Relaxed structures: Fm-3m NaF(100) on P212121 BaSiO3(001)

10 cells of NaF(100) on 4 of BaSiO3(001), with [001] along [100]; the film is strained by +0.5% and −1.9% in the plane and +0.5% along its normal. The learned potential PET-MAD placed the film on the substrate, for up to three pairs of terminations. DFT then relaxed up to 6 Å on each side of the interface, with the rest of the substrate held and the rest of the film rigid, and the same atoms of each slab alone.

The interface (24 Ba, 80 F, 80 Na, 72 O and 24 Si atoms), relaxed in r2SCAN+rVV10:
280
Lattice="4.5694 0 0 0 22.3061 0 0 0 48" pbc="T T F"
O 3.473 2.272 6.559
O 3.473 7.848 6.559
O 3.473 13.425 6.559
O 3.473 19.001 6.559
Ba 1.258 3.793 6.849
Ba 1.258 9.37 6.849
Ba 1.258 14.946 6.849
Ba 1.258 20.523 6.849
O 3.467 5.154 7.346
O 3.467 10.731 7.346
O 3.467 16.308 7.346
O 3.467 21.884 7.346
Si 3.771 1.128 7.615
Si 3.771 6.704 7.615
Si 3.771 12.281 7.615
Si 3.771 17.857 7.615
O 0.84 1.173 7.996
O 0.84 6.749 7.996
O 0.84 12.326 7.996
O 0.84 17.902 7.996
O 3.126 1.515 9.125
O 3.126 7.092 9.125
O 3.126 12.668 9.125
O 3.126 18.245 9.125
Si 1.502 1.656 9.443
Si 1.502 7.233 9.443
Si 1.502 12.809 9.443
Si 1.502 18.386 9.443
O 1.205 3.227 9.633
O 1.205 8.803 9.633
O 1.205 14.38 9.633
O 1.205 19.956 9.633
Ba 3.545 4.535 10.299
Ba 3.545 10.111 10.299
Ba 3.545 15.688 10.299
Ba 3.545 21.264 10.299
O 1.159 0.664 10.648
O 1.159 6.241 10.648
O 1.159 11.817 10.648
O 1.159 17.394 10.648
O 3.412 3.43 12.682
O 3.412 9.006 12.682
O 3.412 14.583 12.682
O 3.412 20.159 12.682
Ba 1.054 1.756 13.005
Ba 1.054 7.333 13.005
Ba 1.054 12.909 13.005
Ba 1.054 18.486 13.005
O 3.398 0.448 13.593
O 3.398 6.024 13.593
O 3.398 11.601 13.593
O 3.398 17.177 13.593
Si 3.098 4.471 13.856
Si 3.098 10.048 13.856
Si 3.098 15.624 13.856
Si 3.098 21.201 13.856
O 1.476 4.358 14.225
O 1.476 9.934 14.225
O 1.476 15.511 14.225
O 1.476 21.087 14.225
O 3.761 4.007 15.314
O 3.761 9.584 15.314
O 3.761 15.16 15.314
O 3.761 20.737 15.314
Si 0.814 3.893 15.683
Si 0.814 9.47 15.683
Si 0.814 15.046 15.683
Si 0.814 20.623 15.683
O 1.114 2.341 15.946
O 1.114 7.917 15.946
O 1.114 13.494 15.946
O 1.114 19.07 15.946
Ba 3.339 1.032 16.534
Ba 3.339 6.609 16.534
Ba 3.339 12.185 16.534
Ba 3.339 17.762 16.534
O 1.127 4.935 16.857
O 1.127 10.512 16.857
O 1.127 16.088 16.857
O 1.127 21.665 16.857
O 3.511 2.107 18.911
O 3.425 7.71 18.895
O 3.42 13.275 18.914
O 3.512 18.877 18.876
Ba 1.267 3.791 19.207
Ba 1.228 9.388 19.222
Ba 1.246 14.958 19.218
Ba 1.291 20.546 19.227
O 3.485 5.108 19.813
O 3.484 16.292 19.836
O 3.452 10.689 19.873
O 3.52 21.844 19.908
Si 3.835 1.099 20.113
Si 3.764 6.671 20.064
Si 3.743 12.251 20.102
Si 3.821 17.848 20.062
O 0.819 6.806 20.395
O 0.797 12.385 20.438
O 0.877 17.934 20.411
O 0.891 1.213 20.456
O 3.095 7.102 21.529
O 3.165 18.342 21.509
O 3.178 1.602 21.559
O 3.076 12.71 21.56
Si 1.545 1.658 21.94
Si 1.46 7.234 21.886
Si 1.438 12.812 21.927
Si 1.53 18.399 21.887
O 1.201 8.804 22.097
O 1.173 14.381 22.145
O 1.2 19.953 22.1
O 1.214 3.212 22.165
Ba 3.575 4.517 22.645
Ba 3.497 15.693 22.645
Ba 3.514 10.089 22.697
Ba 3.577 21.243 22.702
O 1.081 6.17 23.002
O 1.284 17.31 23.017
O 1.264 0.574 23.067
O 1.102 11.742 23.052
Na 0.224 6.688 25.14
Na 0.038 2.086 25.196
F 4.468 4.373 25.239
F 0.111 8.964 25.218
F 2.572 15.523 25.244
Na 2.227 17.819 25.183
F 2.352 20.091 25.21
Na 2.053 0.072 25.313
Na 0.414 11.251 25.306
Na 2.458 13.26 25.288
F 2.326 2.286 25.403
F 2.692 11.004 25.354
F 4.34 22.132 25.362
Na 2.161 4.463 25.526
F 2.519 6.633 25.497
Na 2.382 8.799 25.497
F 0.166 13.445 25.462
Na 0.305 15.611 25.541
F 4.504 17.768 25.532
Na 0.079 19.927 25.492
F 0.037 2.182 27.612
Na 0.006 4.416 27.637
F 0.142 6.652 27.626
Na 0.126 8.882 27.627
F 0.23 11.108 27.643
F 2.44 13.338 27.643
F 2.318 17.803 27.64
Na 2.339 20.034 27.632
F 2.237 22.259 27.638
Na 2.322 2.185 27.658
F 2.3 4.417 27.727
Na 2.421 6.646 27.715
F 2.413 8.883 27.704
Na 2.514 11.111 27.663
Na 0.155 13.338 27.692
F 0.168 15.57 27.744
Na 2.462 15.572 27.658
Na 0.04 17.799 27.734
F 0.051 20.034 27.705
Na 4.523 22.265 27.656
Na 0.061 2.191 29.944
F 2.346 2.181 29.961
F 0.061 4.418 29.958
Na 2.345 4.414 29.983
Na 0.106 6.648 29.951
F 2.39 6.65 29.983
F 0.111 8.878 29.955
Na 2.396 8.883 29.976
Na 0.144 11.104 29.957
F 2.428 11.114 29.963
F 0.122 13.333 29.975
Na 2.406 13.342 29.959
Na 0.119 15.568 29.994
F 2.405 15.572 29.967
F 0.072 17.805 29.991
Na 2.356 17.804 29.96
Na 0.067 20.039 29.977
F 2.352 20.033 29.956
F 0.037 22.269 29.959
Na 2.321 22.261 29.953
F 0.09 2.188 32.262
Na 2.374 2.188 32.262
Na 0.09 4.418 32.262
F 2.374 4.418 32.262
F 0.09 6.649 32.262
Na 2.374 6.649 32.262
Na 0.09 8.88 32.262
F 2.374 8.88 32.262
F 0.09 11.11 32.262
Na 2.374 11.11 32.262
Na 0.09 13.341 32.262
F 2.374 13.341 32.262
F 0.09 15.571 32.262
Na 2.374 15.571 32.262
Na 0.09 17.802 32.262
F 2.374 17.802 32.262
F 0.09 20.033 32.262
Na 2.374 20.033 32.262
Na 0.09 22.263 32.262
F 2.374 22.263 32.262
Na 0.09 2.188 34.546
F 2.374 2.188 34.546
F 0.09 4.418 34.546
Na 2.374 4.418 34.546
Na 0.09 6.649 34.546
F 2.374 6.649 34.546
F 0.09 8.88 34.546
Na 2.374 8.88 34.546
Na 0.09 11.11 34.546
F 2.374 11.11 34.546
F 0.09 13.341 34.546
Na 2.374 13.341 34.546
Na 0.09 15.571 34.546
F 2.374 15.571 34.546
F 0.09 17.802 34.546
Na 2.374 17.802 34.546
Na 0.09 20.033 34.546
F 2.374 20.033 34.546
F 0.09 22.263 34.546
Na 2.374 22.263 34.546
F 0.09 2.188 36.83
Na 2.374 2.188 36.83
Na 0.09 4.418 36.83
F 2.374 4.418 36.83
F 0.09 6.649 36.83
Na 2.374 6.649 36.83
Na 0.09 8.88 36.83
F 2.374 8.88 36.83
F 0.09 11.11 36.83
Na 2.374 11.11 36.83
Na 0.09 13.341 36.83
F 2.374 13.341 36.83
F 0.09 15.571 36.83
Na 2.374 15.571 36.83
Na 0.09 17.802 36.83
F 2.374 17.802 36.83
F 0.09 20.033 36.83
Na 2.374 20.033 36.83
Na 0.09 22.263 36.83
F 2.374 22.263 36.83
Na 0.096 2.191 39.13
F 2.381 2.192 39.123
F 0.096 4.422 39.123
Na 2.381 4.421 39.13
Na 0.096 6.652 39.13
F 2.381 6.653 39.123
F 0.096 8.884 39.123
Na 2.381 8.883 39.13
Na 0.096 11.113 39.13
F 2.381 11.114 39.123
F 0.096 13.345 39.123
Na 2.381 13.344 39.13
Na 0.096 15.575 39.13
F 2.381 15.575 39.123
F 0.096 17.806 39.123
Na 2.381 17.805 39.13
Na 0.096 20.036 39.13
F 2.381 20.037 39.123
F 0.096 22.267 39.123
Na 2.381 22.266 39.13
F 0.09 2.187 41.446
Na 2.374 2.186 41.41
Na 0.089 4.417 41.41
F 2.375 4.418 41.446
F 0.09 6.648 41.446
Na 2.374 6.647 41.41
Na 0.089 8.878 41.41
F 2.375 8.879 41.446
F 0.09 11.11 41.446
Na 2.374 11.109 41.41
Na 0.089 13.339 41.41
F 2.375 13.34 41.446
F 0.09 15.571 41.446
Na 2.374 15.57 41.41
Na 0.089 17.8 41.41
F 2.375 17.801 41.446
F 0.09 20.032 41.446
Na 2.374 20.031 41.41
Na 0.089 22.262 41.41
F 2.375 22.263 41.446

The strained slab of Fm-3m NaF(100) alone (80 F and 80 Na atoms), relaxed in r2SCAN+rVV10:
160
Lattice="4.5694 0 0 0 22.3061 0 0 0 30.24" pbc="T T F"
Na 0.089 2.187 7.106
F 2.373 2.186 7.09
F 0.089 4.417 7.088
Na 2.375 4.417 7.106
Na 0.087 6.647 7.104
F 2.373 6.648 7.09
F 0.088 8.878 7.088
Na 2.373 8.879 7.106
Na 0.086 11.108 7.106
F 2.372 11.109 7.089
F 0.084 13.34 7.089
Na 2.368 13.34 7.105
Na 0.082 15.57 7.105
F 2.368 15.57 7.087
F 0.084 17.801 7.089
Na 2.37 17.801 7.103
Na 0.084 20.032 7.106
F 2.369 20.032 7.088
F 0.085 22.262 7.09
Na 2.369 22.261 7.106
F 0.089 2.187 9.396
Na 2.374 2.187 9.392
Na 0.089 4.418 9.391
F 2.374 4.418 9.396
F 0.089 6.648 9.395
Na 2.374 6.648 9.391
Na 0.087 8.879 9.391
F 2.372 8.879 9.396
F 0.087 11.109 9.395
Na 2.372 11.11 9.392
Na 0.083 13.34 9.392
F 2.369 13.34 9.395
F 0.084 15.571 9.395
Na 2.368 15.571 9.391
Na 0.083 17.802 9.391
F 2.369 17.801 9.394
F 0.085 20.032 9.396
Na 2.369 20.032 9.392
Na 0.085 22.262 9.392
F 2.37 22.262 9.396
Na 0.088 2.188 11.691
F 2.373 2.188 11.691
F 0.088 4.419 11.691
Na 2.372 4.419 11.693
Na 0.088 6.649 11.69
F 2.373 6.649 11.691
F 0.087 8.88 11.691
Na 2.372 8.88 11.692
Na 0.087 11.11 11.691
F 2.372 11.111 11.691
F 0.086 13.341 11.691
Na 2.37 13.341 11.691
Na 0.086 15.571 11.692
F 2.37 15.572 11.691
F 0.086 17.802 11.691
Na 2.37 17.802 11.69
Na 0.086 20.033 11.692
F 2.371 20.033 11.691
F 0.086 22.263 11.691
Na 2.37 22.263 11.692
F 0.087 2.188 13.986
Na 2.372 2.188 13.986
Na 0.087 4.419 13.986
F 2.372 4.419 13.986
F 0.087 6.65 13.986
Na 2.372 6.65 13.986
Na 0.087 8.88 13.986
F 2.372 8.88 13.986
F 0.087 11.111 13.986
Na 2.372 11.111 13.986
Na 0.087 13.341 13.986
F 2.372 13.341 13.986
F 0.087 15.572 13.986
Na 2.372 15.572 13.986
Na 0.087 17.803 13.986
F 2.372 17.803 13.986
F 0.087 20.033 13.986
Na 2.372 20.033 13.986
Na 0.087 22.264 13.986
F 2.372 22.264 13.986
Na 0.087 2.188 16.27
F 2.372 2.188 16.27
F 0.087 4.419 16.27
Na 2.372 4.419 16.27
Na 0.087 6.65 16.27
F 2.372 6.65 16.27
F 0.087 8.88 16.27
Na 2.372 8.88 16.27
Na 0.087 11.111 16.27
F 2.372 11.111 16.27
F 0.087 13.341 16.27
Na 2.372 13.341 16.27
Na 0.087 15.572 16.27
F 2.372 15.572 16.27
F 0.087 17.803 16.27
Na 2.372 17.803 16.27
Na 0.087 20.033 16.27
F 2.372 20.033 16.27
F 0.087 22.264 16.27
Na 2.372 22.264 16.27
F 0.087 2.188 18.554
Na 2.372 2.188 18.554
Na 0.087 4.419 18.554
F 2.372 4.419 18.554
F 0.087 6.65 18.554
Na 2.372 6.65 18.554
Na 0.087 8.88 18.554
F 2.372 8.88 18.554
F 0.087 11.111 18.554
Na 2.372 11.111 18.554
Na 0.087 13.341 18.554
F 2.372 13.341 18.554
F 0.087 15.572 18.554
Na 2.372 15.572 18.554
Na 0.087 17.803 18.554
F 2.372 17.803 18.554
F 0.087 20.033 18.554
Na 2.372 20.033 18.554
Na 0.087 22.264 18.554
F 2.372 22.264 18.554
F 2.378 2.192 20.847
F 0.093 4.423 20.847
F 2.378 6.654 20.847
F 0.093 8.884 20.847
F 2.378 11.115 20.847
F 0.093 13.345 20.847
F 2.378 15.576 20.847
F 0.093 17.807 20.847
F 2.378 20.037 20.847
F 0.093 22.268 20.847
Na 0.093 2.192 20.854
Na 2.378 4.422 20.854
Na 0.093 6.653 20.854
Na 2.378 8.883 20.854
Na 0.093 11.114 20.854
Na 2.378 13.345 20.854
Na 0.093 15.575 20.854
Na 2.378 17.806 20.854
Na 0.093 20.036 20.854
Na 2.378 22.267 20.854
Na 2.372 2.187 23.134
Na 0.087 4.418 23.134
Na 2.372 6.648 23.134
Na 0.087 8.879 23.134
Na 2.372 11.109 23.134
Na 0.087 13.34 23.134
Na 2.372 15.571 23.134
Na 0.087 17.801 23.134
Na 2.372 20.032 23.134
Na 0.087 22.262 23.134
F 0.088 2.188 23.17
F 2.373 4.418 23.17
F 0.088 6.649 23.17
F 2.373 8.88 23.17
F 0.088 11.11 23.17
F 2.373 13.341 23.17
F 0.088 15.572 23.17
F 2.373 17.802 23.17
F 0.088 20.033 23.17
F 2.373 22.263 23.17
